Relaxed surfaces of Zr2CN (Fd-3m)

Miller indices refer to the conventional cell with roughly a = 9.2 Å. A slab's termination, or an adsorbate's site, needn't be the most stable one. Unless it was free, the lattice is the bulk crystal's, which may come from another functional.

A (100) slab (12 C, 12 N and 24 Zr atoms), relaxed in PBEsol:
48
Lattice="6.5257 0 0 0 6.5257 0 0 0 26.5455" pbc="T T F"
C 3.272 0 7.501
C 6.516 0 7.501
N 3.272 3.263 7.524
N 6.516 3.263 7.524
Zr 1.631 1.634 7.594
Zr 4.894 1.628 7.623
Zr 1.631 4.892 7.594
Zr 4.894 4.898 7.623
Zr 0.017 0 9.833
Zr 3.246 0 9.833
C 1.631 1.63 9.788
N 4.894 1.629 9.764
Zr 0.015 3.263 9.837
Zr 3.248 3.263 9.837
C 1.631 4.895 9.788
N 4.894 4.896 9.764
N 0 0 12.13
N 3.262 0 12.13
Zr 1.631 1.64 12.11
Zr 4.894 1.639 12.124
C 0 3.263 12.136
C 3.263 3.263 12.136
Zr 1.631 4.886 12.11
Zr 4.894 4.887 12.124
Zr 3.271 0 14.435
Zr 6.517 0 14.435
N 1.631 1.631 14.415
C 4.894 1.631 14.409
Zr 3.271 3.263 14.421
Zr 6.518 3.263 14.421
N 1.631 4.895 14.415
C 4.894 4.894 14.409
Zr 1.631 1.614 16.712
Zr 4.894 1.616 16.709
Zr 1.631 4.911 16.712
Zr 4.894 4.909 16.709
C 0.001 0 16.757
C 3.262 0 16.757
N 0.002 3.263 16.781
N 3.261 3.263 16.781
Zr 0.004 3.263 18.922
Zr 3.259 3.263 18.922
Zr 3.265 0 18.951
Zr 6.523 0 18.951
C 1.631 1.641 19.044
N 4.894 1.641 19.022
C 1.631 4.885 19.044
N 4.894 4.885 19.022
